Relaxed point defects in YBiGeO5 (Pbca)

Each is one defect in a periodic cell, named by the atoms that it adds and removes. Nearby atoms may have rearranged, and its site needn't be the most stable one. Unless it was free, the lattice is the bulk crystal's, which may come from another functional.

Ge in place of one O atom (Bi16Ge17O79Y16, charge -2), loosely relaxed in r2SCAN:
128
Lattice="-10.7029 0 0 0 0 -11.0656 0 -15.2741 0" pbc="T T T"
O -9.04 -13.368 -10.805
O -9.659 -5.668 -10.764
O -4.302 -5.682 -10.752
O -3.687 -13.426 -10.722
O -9.664 -0.989 -10.654
O -9.118 -8.52 -10.587
O -4.316 -0.979 -10.629
O -3.807 -8.532 -10.549
Ge -8.083 -1.489 -10.028
Ge -2.728 -1.498 -10.039
Ge -10.675 -9.08 -9.931
Ge -5.361 -9.102 -9.924
Y -10.647 -14.478 -9.531
Y -5.329 -14.449 -9.528
Bi -2.927 -11.634 -9.468
Y -8.093 -6.791 -9.481
Y -2.719 -6.818 -9.45
Bi -8.276 -11.639 -9.436
Bi -10.495 -3.993 -9.441
Bi -5.127 -4.006 -9.44
O -8.364 -3.056 -9.212
O -3.018 -3.056 -9.21
O -5.045 -10.664 -9.119
O -10.286 -10.616 -9.111
O -1.887 -0.378 -8.989
O -7.254 -0.341 -8.996
O -6.164 -7.943 -8.879
O -0.75 -7.909 -8.867
O -1.398 -12.976 -8.635
O -6.695 -12.961 -8.456
O -6.688 -5.304 -8.462
O -1.338 -5.303 -8.455
O -9.36 -13.019 -8.172
O -4.038 -12.963 -8.13
O -9.368 -5.298 -8.131
O -4.01 -5.315 -8.13
O -9.872 -0.469 -7.74
O -4.613 -0.383 -7.698
O -3.441 -7.955 -7.602
O -8.763 -7.896 -7.62
O -7.696 -10.661 -7.396
O -2.374 -10.687 -7.404
O -5.67 -3.097 -7.408
O -0.336 -3.099 -7.429
Y -2.673 -14.525 -7.183
Bi -0.274 -11.761 -7.164
Bi -7.813 -3.994 -7.166
Bi -2.447 -3.973 -7.159
Y -7.961 -14.512 -7.125
Bi -5.582 -11.665 -7.128
Y -5.395 -6.792 -7.069
Y -0.045 -6.789 -7.049
Ge -7.92 -9.063 -6.614
Ge -2.616 -9.122 -6.569
Ge -5.393 -1.523 -6.615
Ge -0.048 -1.515 -6.633
O -0.851 -13.805 -6.234
O -1.697 -1.138 -6.075
O -6.316 -8.591 -6.004
O -1.043 -8.551 -5.973
O -6.99 -1.049 -6.033
O -6.337 -13.42 -5.841
O -7.041 -5.712 -5.838
O -1.663 -5.667 -5.818
O -9.706 -2.02 -5.273
O -9.038 -14.554 -5.18
O -3.622 -9.519 -5.159
O -8.919 -9.356 -5.19
O -4.351 -1.962 -5.246
O -3.711 -14.334 -5.093
O -4.298 -6.636 -5.055
O -9.685 -6.606 -5.018
Ge -10.66 -13.989 -4.65
Ge -2.704 -6.142 -4.452
Ge -5.292 -13.808 -4.446
Ge -8.07 -6.151 -4.449
Ge -0.035 -11.78 -4.162
Bi -8.145 -11.163 -4.025
Y -8.084 -0.885 -3.996
Y -2.736 -0.866 -4.006
Y -10.651 -8.468 -3.926
Y -5.263 -8.44 -3.931
Bi -10.494 -3.676 -3.909
Bi -5.137 -3.657 -3.889
Bi -2.852 -11.213 -3.747
O -8.342 -4.566 -3.661
O -3.022 -4.57 -3.659
O -0.718 -15.202 -3.588
O -5.044 -12.279 -3.575
O -6.101 -15.022 -3.459
O -7.21 -7.25 -3.392
O -1.878 -7.244 -3.376
O -1.358 -2.377 -2.943
O -6.685 -2.345 -2.924
O -6.641 -9.827 -2.805
O -1.393 -9.781 -2.714
O -9.293 -9.833 -2.562
O -9.371 -2.346 -2.614
O -4.018 -2.324 -2.605
O -4.045 -9.876 -2.481
O -8.793 -14.968 -2.152
O -3.425 -14.934 -2.141
O -9.904 -7.246 -2.11
O -4.548 -7.231 -2.117
O -7.688 -12.222 -1.924
O -5.68 -4.556 -1.839
O -0.339 -4.568 -1.844
O -2.391 -12.142 -1.68
Bi -5.604 -11.232 -1.593
Bi -0.122 -11.224 -1.561
Bi -2.463 -3.667 -1.628
Bi -7.816 -3.646 -1.624
Y -5.409 -0.822 -1.586
Y -0.069 -0.842 -1.617
Y -7.956 -8.416 -1.526
Y -2.632 -8.402 -1.474
Ge -7.994 -13.785 -1.122
Ge -2.64 -13.788 -1.054
Ge -5.368 -6.127 -1.039
Ge -0.026 -6.136 -1.042
O -1.047 -14.361 -0.512
O -6.411 -14.319 -0.495
O -6.942 -6.635 -0.41
O -1.609 -6.611 -0.4
O -7.021 -1.931 -0.322
O -1.676 -1.948 -0.334
O -6.442 -9.567 -0.184
O -1.141 -9.483 -0.116

Ge in place of one O atom (Bi16Ge17O79Y16, charge -4), loosely relaxed in r2SCAN:
128
Lattice="-10.7029 0 0 0 0 -11.0656 0 -15.2741 0" pbc="T T T"
O -4.285 -5.66 -10.776
O -9.656 -5.608 -10.754
O -9.053 -13.587 -10.712
O -3.673 -13.435 -10.707
O -3.821 -8.51 -10.571
O -9.162 -8.443 -10.591
O -9.697 -1.093 -10.611
O -4.338 -0.994 -10.607
Ge -8.079 -1.493 -10.013
Ge -2.749 -1.507 -10.019
Ge -10.686 -9.074 -9.919
Ge -5.369 -9.112 -9.939
Y -10.689 -14.513 -9.489
Y -5.316 -14.419 -9.514
Bi -8.356 -11.663 -9.538
Y -8.087 -6.766 -9.503
Y -2.732 -6.829 -9.462
Bi -2.831 -11.638 -9.394
Bi -10.491 -3.962 -9.422
Bi -5.139 -4.005 -9.444
O -8.335 -3.068 -9.201
O -3.033 -3.079 -9.215
O -4.972 -10.648 -9.13
O -10.273 -10.565 -9.035
O -7.244 -0.348 -8.982
O -6.121 -7.886 -8.921
O -0.782 -7.902 -8.866
O -1.897 -0.438 -8.932
O -1.398 -13.048 -8.564
O -6.727 -12.934 -8.502
O -6.689 -5.291 -8.452
O -1.347 -5.295 -8.46
O -9.399 -13.05 -8.227
O -4.046 -12.96 -8.123
O -9.376 -5.269 -8.117
O -4.015 -5.313 -8.143
O -7.529 -10.401 -7.786
O -9.863 -0.487 -7.696
O -4.583 -0.382 -7.691
O -3.436 -7.92 -7.593
O -8.772 -7.804 -7.637
O -2.444 -10.676 -7.385
O -5.65 -3.09 -7.408
O -0.34 -3.105 -7.383
Y -2.645 -14.483 -7.152
Bi -5.615 -11.628 -7.195
Bi -7.809 -3.98 -7.153
Bi -2.46 -3.981 -7.159
Y -7.98 -14.465 -7.118
Y -5.391 -6.785 -7.07
Y -0.06 -6.793 -7.052
Bi -0.101 -11.789 -6.976
Ge -7.918 -9.029 -6.715
Ge -2.637 -9.12 -6.563
Ge -5.401 -1.504 -6.62
Ge -0.06 -1.517 -6.595
O -0.775 -13.837 -6.157
O -7.023 -1.092 -6.05
O -6.202 -13.585 -5.955
O -6.345 -8.545 -6.029
O -1.065 -8.535 -5.96
O -1.707 -1.137 -6.048
O -7.022 -5.674 -5.833
O -1.661 -5.653 -5.811
O -8.931 -9.473 -5.33
O -3.652 -9.489 -5.153
O -9.728 -2.01 -5.224
O -4.369 -1.935 -5.236
O -8.981 -14.533 -5.103
O -3.625 -14.334 -5.052
O -9.654 -6.637 -5.051
O -4.299 -6.616 -5.051
Bi -8.234 -11.605 -4.857
Ge -10.628 -13.995 -4.559
Ge -5.247 -13.838 -4.483
Ge -8.067 -6.132 -4.456
Ge -2.704 -6.144 -4.446
Ge 0 -11.778 -4.016
Y -8.066 -0.907 -3.984
Y -2.73 -0.865 -3.981
Y -10.636 -8.484 -3.897
Y -5.308 -8.481 -3.935
Bi -10.511 -3.679 -3.873
Bi -5.132 -3.654 -3.902
Bi -2.853 -11.192 -3.7
O -3.017 -4.556 -3.664
O -8.342 -4.535 -3.689
O -5.074 -12.292 -3.645
O -0.694 -15.236 -3.544
O -6.062 -15.047 -3.482
O -7.182 -7.199 -3.398
O -1.846 -7.202 -3.354
O -6.713 -9.783 -2.871
O -6.677 -2.354 -2.914
O -1.366 -2.376 -2.917
O -1.439 -9.774 -2.763
O -9.368 -2.363 -2.591
O -4.023 -2.324 -2.607
O -4.085 -9.89 -2.474
O -9.508 -9.62 -2.364
O -9.813 -7.036 -2.2
O -8.758 -15.02 -2.124
O -3.424 -14.96 -2.114
O -4.535 -7.229 -2.134
O -5.662 -4.556 -1.856
O -0.371 -4.51 -1.788
O -2.337 -12.187 -1.721
Bi -5.803 -11.242 -1.706
O -7.895 -12.159 -1.636
Y -7.966 -8.415 -1.571
Bi -7.805 -3.665 -1.625
Bi -2.49 -3.67 -1.611
Y -0.064 -0.865 -1.573
Y -5.408 -0.815 -1.579
Bi -10.587 -11.189 -1.451
Y -2.638 -8.447 -1.492
Ge -8.012 -13.822 -1.06
Ge -5.356 -6.132 -1.055
Ge -2.638 -13.786 -1.044
Ge -0.01 -6.102 -1.041
O -1.067 -14.416 -0.478
O -6.393 -14.34 -0.499
O -6.939 -6.599 -0.423
O -1.573 -6.647 -0.405
O -1.705 -1.962 -0.318
O -7.031 -1.942 -0.319
O -6.486 -9.57 -0.169
O -1.143 -9.522 -0.106

Ge in place of one O atom (Bi16Ge17O79Y16, charge +3, atomic moments summing to 0.8 μB), loosely relaxed in r2SCAN:
128
Lattice="-10.7029 0 0 0 0 -11.0656 0 -15.2741 0" pbc="T T T"
O -3.629 -13.114 -10.979
O -9.727 -5.721 -10.754
O -4.34 -5.661 -10.794
O -9.028 -13.363 -10.741
O -9.107 -8.551 -10.591
O -3.718 -8.59 -10.59
O -9.631 -0.915 -10.594
O -4.263 -0.898 -10.614
Ge -5.313 -9.094 -9.985
Ge -0.001 -9.033 -9.986
Ge -8.055 -1.464 -9.99
Ge -2.707 -1.467 -9.97
Y -5.266 -14.405 -9.606
Y -10.656 -14.438 -9.474
Y -8.091 -6.786 -9.478
Y -2.756 -6.759 -9.511
Bi -2.845 -11.584 -9.417
Bi -10.482 -3.998 -9.44
Bi -5.158 -3.968 -9.447
Bi -8.209 -11.607 -9.345
O -4.95 -10.667 -9.198
O -10.446 -10.626 -9.161
O -8.381 -3.002 -9.144
O -3.067 -3.01 -9.146
O -7.171 -0.288 -9.024
O -6.145 -7.966 -8.935
O -0.84 -7.919 -8.95
O -1.915 -0.306 -8.894
O -6.651 -12.926 -8.497
O -6.694 -5.3 -8.456
O -1.352 -5.284 -8.446
O -1.323 -12.977 -8.244
O -4.008 -12.948 -8.234
O -4.04 -5.305 -8.156
O -9.357 -12.911 -8.078
O -9.375 -5.274 -8.103
O -9.742 -0.384 -7.777
O -8.839 -7.98 -7.656
O -3.467 -7.914 -7.677
O -4.602 -0.284 -7.682
O -7.627 -10.653 -7.384
O -5.649 -3.058 -7.398
O -0.487 -2.931 -7.444
O -2.383 -10.678 -7.331
Y -7.875 -14.472 -7.161
Bi -5.547 -11.619 -7.189
Y -2.771 -14.423 -7.137
Bi -0.199 -11.494 -7.145
Y -5.419 -6.794 -7.087
Y -0.068 -6.779 -7.087
Bi -7.78 -3.987 -7.137
Bi -2.529 -4.037 -7.149
Ge -10.557 -1.484 -6.703
Ge -7.989 -9.08 -6.59
Ge -2.642 -9.045 -6.63
Ge -5.34 -1.485 -6.617
O -1.036 -8.569 -6.062
O -6.43 -8.544 -5.959
O -6.921 -0.973 -6.001
O -6.359 -13.363 -5.873
O -1.142 -0.384 -5.924
O -7.029 -5.7 -5.812
O -1.668 -5.724 -5.78
O -3.755 -9.408 -5.28
O -9.654 -1.975 -5.269
O -4.179 -1.903 -5.324
O -9.137 -14.448 -5.165
O -0.946 -12.909 -5.172
O -9.019 -9.623 -5.232
O -9.645 -6.763 -5.075
O -3.735 -14.27 -5.047
O -4.329 -6.613 -5.045
Ge -0.148 -14.479 -4.85
Ge -5.374 -13.841 -4.472
Ge -8.087 -6.176 -4.463
Ge -2.713 -6.211 -4.424
Bi -3.24 -11.27 -4.213
Y -10.676 -8.525 -4.011
Y -5.311 -8.379 -3.958
Y -8.041 -0.905 -3.975
Bi -8.157 -11.239 -3.9
Bi -10.513 -3.686 -3.885
Bi -5.093 -3.696 -3.903
Y -2.816 -0.842 -3.852
O -1.194 -10.472 -3.714
O -5.296 -12.264 -3.627
O -8.43 -4.63 -3.64
O -3.01 -4.677 -3.55
O -6.104 -15.055 -3.45
O -1.963 -7.478 -3.435
O -7.252 -7.294 -3.392
O -0.794 -15.011 -3.323
Ge -0.531 -12.129 -3.28
O -6.685 -2.388 -2.95
O -6.692 -9.963 -2.941
O -1.364 -2.341 -2.922
O -9.362 -9.967 -2.593
O -3.967 -10.033 -2.601
O -9.378 -2.352 -2.614
O -4.028 -2.35 -2.591
O -2.185 -12.5 -2.414
O -8.762 -14.996 -2.126
O -3.474 -14.996 -2.08
O -4.589 -7.362 -2.064
O -9.956 -7.345 -2.127
O -5.718 -4.648 -1.963
O -0.363 -4.622 -1.88
O -7.845 -12.191 -1.795
Bi -5.583 -11.273 -1.583
Bi -7.817 -3.676 -1.642
Bi -2.446 -3.658 -1.583
Y -2.664 -8.478 -1.507
Y -7.966 -8.381 -1.546
Y -5.432 -0.874 -1.547
Y -0.022 -0.875 -1.51
Ge -2.569 -13.781 -1.184
Ge -7.995 -13.842 -1.06
Ge -5.394 -6.158 -1.067
Ge -0.05 -6.189 -1.071
Bi -10.094 -11.222 -0.943
O -6.365 -14.265 -0.527
O -1.037 -14.288 -0.455
O -1.64 -6.717 -0.476
O -0.929 -9.592 -0.375
O -6.98 -6.651 -0.437
O -6.356 -9.548 -0.296
O -7.032 -1.94 -0.306
O -1.634 -1.932 -0.244

Ge in place of one O atom (Bi16Ge17O79Y16, charge +1, atomic moments summing to 0.8 μB), loosely relaxed in r2SCAN:
128
Lattice="-10.7029 0 0 0 0 -11.0656 0 -15.2741 0" pbc="T T T"
O -9.018 -13.387 -10.81
O -3.698 -13.351 -10.756
Bi -8.379 -11.141 -10.757
O -9.703 -5.741 -10.771
O -4.367 -5.717 -10.753
O -3.699 -8.599 -10.565
O -9.659 -0.969 -10.602
O -4.317 -0.943 -10.571
O -9.099 -8.621 -10.546
Ge -0.035 -9.086 -9.951
Ge -8.071 -1.49 -9.993
Ge -2.729 -1.477 -9.989
Ge -5.281 -9.109 -9.941
Y -10.693 -14.488 -9.587
Y -5.323 -14.454 -9.499
Bi -2.871 -11.649 -9.456
Y -8.086 -6.81 -9.492
Y -2.752 -6.78 -9.499
Bi -10.484 -4.005 -9.452
Bi -5.143 -3.997 -9.431
O -8.384 -3.04 -9.164
O -3.037 -3.029 -9.165
O -4.954 -10.683 -9.135
O -10.552 -10.582 -9.028
O -0.805 -7.862 -8.969
O -1.9 -0.313 -8.96
O -6.13 -7.965 -8.913
O -7.264 -0.342 -8.927
O -6.7 -5.311 -8.463
O -1.343 -5.282 -8.46
O -1.228 -12.957 -8.439
O -6.746 -12.973 -8.272
Ge -8.371 -12.001 -8.286
O -3.994 -12.986 -8.15
O -9.377 -5.312 -8.124
O -4.017 -5.296 -8.118
O -8.82 -7.978 -7.659
O -3.481 -7.959 -7.65
O -4.589 -0.316 -7.627
O -9.93 -0.206 -7.641
O -0.348 -2.966 -7.486
O -5.69 -3.059 -7.413
O -7.527 -10.659 -7.304
O -2.459 -10.727 -7.349
Bi -7.818 -3.999 -7.154
Bi -2.45 -3.977 -7.16
Y -2.593 -14.469 -7.075
Bi -5.415 -11.663 -7.079
Bi -0.35 -11.524 -7.06
Y -5.415 -6.792 -7.08
Y -0.078 -6.806 -7.099
Y -7.874 -14.631 -6.966
Ge -8.004 -9.073 -6.568
Ge -2.697 -9.106 -6.586
Ge -5.33 -1.521 -6.59
Ge -0.019 -1.435 -6.627
O -1.085 -8.631 -6.021
O -1.599 -0.941 -5.989
O -6.438 -8.549 -5.948
O -6.917 -1.033 -5.933
O -6.336 -13.366 -5.764
O -1.038 -13.35 -5.796
O -7.019 -5.696 -5.823
O -1.668 -5.715 -5.829
O -9.113 -9.612 -5.294
O -9.668 -1.944 -5.284
O -3.744 -9.563 -5.224
O -4.275 -1.986 -5.244
O -9.078 -14.385 -5.055
O -3.728 -14.345 -5.051
O -9.647 -6.715 -5.089
O -4.307 -6.683 -5.061
Ge -10.661 -13.827 -4.463
Ge -8.076 -6.166 -4.475
Ge -2.717 -6.169 -4.464
Ge -5.303 -13.841 -4.398
Y -10.673 -8.471 -3.983
Y -2.729 -0.846 -3.962
Bi -8.259 -11.296 -3.939
Bi -2.913 -11.282 -3.893
Y -5.304 -8.454 -3.946
Bi -10.499 -3.663 -3.92
Bi -5.126 -3.679 -3.894
Y -8.092 -0.901 -3.929
O -10.331 -12.253 -3.68
O -8.399 -4.615 -3.652
O -4.99 -12.266 -3.604
O -3.02 -4.612 -3.639
O -6.129 -15.009 -3.382
O -0.778 -14.97 -3.408
O -7.262 -7.309 -3.416
O -1.909 -7.325 -3.421
O -1.372 -9.944 -2.952
O -6.715 -9.973 -2.905
O -6.694 -2.371 -2.917
O -1.346 -2.349 -2.931
O -9.385 -9.962 -2.651
O -4.031 -9.964 -2.589
O -9.386 -2.365 -2.611
O -4.015 -2.358 -2.592
O -8.819 -15.066 -2.108
O -3.47 -14.984 -2.109
O -9.947 -7.334 -2.113
O -4.591 -7.323 -2.094
O -7.644 -12.42 -2.032
O -2.411 -12.235 -1.877
O -5.707 -4.615 -1.881
O -0.343 -4.613 -1.901
Bi -0.246 -11.257 -1.652
Bi -5.564 -11.283 -1.632
Y -2.632 -8.453 -1.551
Y -7.988 -8.415 -1.598
Bi -7.82 -3.685 -1.624
Bi -2.456 -3.671 -1.623
Y -0.084 -0.87 -1.577
Y -5.403 -0.887 -1.544
Ge -7.971 -13.916 -1.104
Ge -2.675 -13.809 -1.08
Ge -5.41 -6.172 -1.054
Ge -0.055 -6.172 -1.072
O -1.083 -14.333 -0.48
O -7.013 -6.656 -0.463
O -1.655 -6.656 -0.474
O -6.403 -14.401 -0.445
O -6.323 -9.468 -0.28
O -1.014 -9.544 -0.304
O -7.029 -1.967 -0.285
O -1.687 -1.935 -0.29

Ge in place of one O atom (Bi16Ge17O79Y16, charge +5, atomic moments summing to 0.8 μB), loosely relaxed in r2SCAN:
128
Lattice="-10.7029 0 0 0 0 -11.0656 0 -15.2741 0" pbc="T T T"
O -9.102 -13.167 -10.924
O -3.754 -13.261 -10.79
O -9.708 -5.699 -10.759
O -4.327 -5.697 -10.78
O -9.095 -8.588 -10.676
O -3.743 -8.616 -10.554
O -4.254 -0.926 -10.57
O -9.553 -0.807 -10.639
Ge -0.026 -9.1 -10.229
Ge -8.04 -1.456 -9.96
Ge -2.684 -1.474 -9.952
Ge -5.34 -9.062 -9.926
O -10.475 -10.789 -9.59
Y -5.294 -14.469 -9.501
Y -10.641 -14.444 -9.478
Y -2.755 -6.784 -9.486
Bi -8.183 -11.622 -9.442
Bi -2.974 -11.582 -9.412
Y -8.141 -6.816 -9.439
Bi -10.499 -3.989 -9.42
Bi -5.141 -3.982 -9.437
O -5.066 -10.664 -9.167
O -3.001 -3.05 -9.174
O -0.817 -8.058 -9.058
O -8.461 -2.975 -9.12
O -6.212 -7.965 -8.894
O -7.178 -0.34 -8.909
O -1.885 -0.307 -8.887
O -6.695 -12.929 -8.46
O -6.721 -5.295 -8.482
O -1.371 -12.964 -8.377
O -1.358 -5.318 -8.432
O -9.372 -12.94 -8.222
O -4.062 -12.892 -8.107
O -9.391 -5.295 -8.108
O -4.05 -5.325 -8.129
O -3.522 -7.956 -7.669
O -9.769 -0.337 -7.747
O -8.919 -8.062 -7.567
O -4.545 -0.286 -7.629
Bi -0.183 -11.427 -7.499
O -2.366 -10.653 -7.419
O -5.656 -3.035 -7.397
O -0.495 -2.893 -7.392
O -7.871 -10.747 -7.267
Y -0.102 -6.8 -7.157
Bi -7.788 -3.974 -7.155
Y -7.912 -14.455 -7.115
Y -2.727 -14.386 -7.142
Bi -5.631 -11.587 -7.147
Y -5.458 -6.803 -7.086
Bi -2.528 -4.032 -7.142
Ge -10.576 -1.427 -6.655
Ge -2.689 -9.082 -6.622
Ge -5.334 -1.478 -6.593
Ge -8.126 -9.166 -6.451
O -1.099 -8.534 -6.058
O -6.897 -0.927 -5.964
O -6.527 -8.643 -5.91
O -6.345 -13.351 -5.784
O -6.992 -5.682 -5.829
O -1.671 -5.725 -5.758
O -1.105 -0.274 -5.845
O -0.841 -12.752 -5.284
O -3.757 -9.58 -5.278
O -9.628 -1.916 -5.25
O -4.18 -1.874 -5.283
O -9.133 -14.359 -5.111
O -4.353 -6.684 -5.057
O -9.63 -6.622 -5.13
O -3.636 -14.22 -5.023
O -9.121 -9.637 -4.935
Ge -0.143 -14.328 -4.766
Ge -10.532 -11.173 -4.602
Ge -8.047 -6.117 -4.479
Ge -5.269 -13.851 -4.445
Ge -2.789 -6.134 -4.441
Y -0.106 -8.121 -4.054
Bi -3.039 -11.31 -4.015
Y -5.327 -8.423 -3.975
Y -8.016 -0.864 -3.963
Bi -7.583 -11.666 -3.897
Bi -10.464 -3.641 -3.915
Bi -5.124 -3.611 -3.882
Y -2.78 -0.804 -3.833
O -5.2 -12.225 -3.625
O -1.024 -10.218 -3.649
O -8.376 -4.574 -3.648
O -3.074 -4.611 -3.568
O -6.066 -14.993 -3.395
O -7.277 -7.288 -3.417
O -2.047 -7.346 -3.379
O -0.834 -14.849 -3.259
O -9.73 -11.866 -3.15
O -6.685 -2.323 -2.883
O -1.328 -2.298 -2.942
O -6.743 -9.98 -2.826
O -3.938 -9.937 -2.62
O -9.371 -2.31 -2.593
O -4.007 -2.301 -2.568
O -8.775 -14.917 -2.17
O -3.491 -14.912 -2.074
O -9.945 -7.386 -2.107
O -4.695 -7.369 -2.057
O -7.409 -12.305 -1.853
O -2.29 -12.194 -1.91
O -0.355 -4.658 -1.942
O -5.722 -4.595 -1.91
Bi -7.822 -3.648 -1.599
Bi -2.416 -3.602 -1.606
Y -2.729 -8.379 -1.481
Y -7.887 -8.298 -1.517
Y -5.424 -0.878 -1.482
Y -10.7 -0.823 -1.549
Bi -5.44 -11.162 -1.443
Bi -0.252 -11.779 -1.205
Ge -7.958 -13.838 -1.069
Ge -2.695 -13.749 -1.057
Ge -0.034 -6.177 -1.06
Ge -5.409 -6.12 -1.05
O -0.965 -9.626 -0.617
O -1.024 -14.053 -0.456
O -6.453 -14.412 -0.369
O -1.609 -6.717 -0.443
O -6.995 -6.636 -0.411
O -6.363 -9.523 -0.255
O -1.616 -1.831 -0.269
O -6.988 -2 -0.224

Ge in place of one O atom (Bi16Ge17O79Y16, charge -1, atomic moments summing to 0.7 μB), loosely relaxed in r2SCAN:
128
Lattice="-10.7029 0 0 0 0 -11.0656 0 -15.2741 0" pbc="T T T"
O -9.031 -13.342 -10.813
O -9.664 -5.683 -10.767
O -3.684 -13.426 -10.709
O -4.323 -5.704 -10.749
O -9.107 -8.54 -10.591
O -3.794 -8.548 -10.557
O -9.657 -0.977 -10.646
O -4.312 -0.979 -10.626
Ge -5.358 -9.11 -9.952
Ge -8.078 -1.489 -10.023
Ge -2.722 -1.493 -10.033
Ge -10.667 -9.085 -9.938
Y -10.64 -14.471 -9.539
Y -5.319 -14.463 -9.517
Bi -2.927 -11.642 -9.452
Y -8.092 -6.792 -9.485
Y -2.723 -6.814 -9.452
Bi -8.251 -11.643 -9.435
Bi -10.489 -3.996 -9.441
Bi -5.122 -4.002 -9.44
O -5.058 -10.685 -9.163
O -8.364 -3.052 -9.204
O -3.011 -3.053 -9.209
O -10.297 -10.641 -9.149
O -1.886 -0.356 -8.995
O -7.253 -0.338 -8.99
O -6.168 -7.964 -8.899
O -0.756 -7.926 -8.878
O -1.377 -12.976 -8.599
O -6.69 -12.963 -8.455
O -6.683 -5.309 -8.47
O -1.334 -5.306 -8.458
O -9.354 -13.007 -8.173
O -4.031 -12.963 -8.121
O -9.366 -5.303 -8.131
O -4.004 -5.314 -8.133
O -9.899 -0.418 -7.716
O -4.595 -0.371 -7.684
O -3.44 -7.959 -7.603
O -8.772 -7.913 -7.623
O -7.707 -10.674 -7.372
O -2.368 -10.691 -7.4
O -5.667 -3.091 -7.411
O -0.331 -3.086 -7.434
Y -2.646 -14.514 -7.162
Bi -0.248 -11.736 -7.194
Bi -7.806 -4 -7.168
Bi -2.445 -3.973 -7.164
Y -7.955 -14.509 -7.123
Bi -5.572 -11.662 -7.143
Y -5.393 -6.791 -7.085
Y -0.047 -6.788 -7.055
Ge -7.91 -9.061 -6.616
Ge -2.614 -9.124 -6.573
Ge -5.38 -1.52 -6.614
Ge -0.041 -1.511 -6.629
O -0.893 -13.679 -6.111
O -1.679 -1.098 -6.068
O -6.296 -8.606 -6.02
O -1.035 -8.572 -5.974
O -6.975 -1.034 -6.027
O -6.345 -13.386 -5.831
O -7.05 -5.738 -5.845
O -1.668 -5.678 -5.828
O -9.697 -2.011 -5.272
O -9.021 -14.544 -5.171
O -3.626 -9.527 -5.161
O -4.341 -1.962 -5.242
O -3.712 -14.332 -5.088
O -8.863 -9.341 -5.149
O -4.302 -6.637 -5.061
O -9.699 -6.617 -5.016
Ge -10.614 -13.979 -4.592
Ge -5.291 -13.806 -4.453
Ge -8.08 -6.161 -4.452
Ge -2.708 -6.137 -4.459
Ge -0.024 -11.751 -4.126
Bi -8.111 -11.129 -3.992
Y -8.072 -0.895 -3.993
Y -2.728 -0.861 -4.002
Y -10.663 -8.471 -3.931
Y -5.271 -8.414 -3.948
Bi -10.489 -3.676 -3.911
Bi -5.132 -3.653 -3.889
Bi -2.895 -11.196 -3.755
O -8.342 -4.579 -3.658
O -3.021 -4.571 -3.657
O -0.708 -15.189 -3.565
O -5.033 -12.249 -3.608
O -6.103 -15 -3.449
O -7.232 -7.278 -3.399
O -1.89 -7.252 -3.389
O -6.662 -9.877 -2.861
O -1.352 -2.375 -2.942
O -6.678 -2.343 -2.92
O -1.428 -9.777 -2.717
O -9.334 -9.915 -2.553
O -9.367 -2.348 -2.613
O -4.014 -2.322 -2.601
O -4.073 -9.886 -2.506
O -8.797 -14.961 -2.156
O -3.428 -14.926 -2.142
O -9.923 -7.288 -2.099
O -4.565 -7.244 -2.12
O -7.67 -12.238 -1.955
O -0.339 -4.587 -1.859
O -5.687 -4.567 -1.84
O -2.453 -12.124 -1.671
Bi -5.596 -11.26 -1.583
Bi -2.459 -3.66 -1.629
Bi -7.812 -3.647 -1.624
Y -5.406 -0.825 -1.58
Y -0.062 -0.85 -1.608
Bi -0.244 -11.227 -1.513
Y -7.979 -8.43 -1.535
Y -2.649 -8.381 -1.485
Ge -7.988 -13.789 -1.123
Ge -2.65 -13.79 -1.047
Ge -5.386 -6.137 -1.041
Ge -0.03 -6.146 -1.045
O -6.404 -14.307 -0.493
O -1.038 -14.324 -0.526
O -6.96 -6.666 -0.429
O -1.614 -6.625 -0.404
O -7.019 -1.927 -0.319
O -1.673 -1.936 -0.332
O -6.417 -9.569 -0.242
O -1.118 -9.496 -0.147
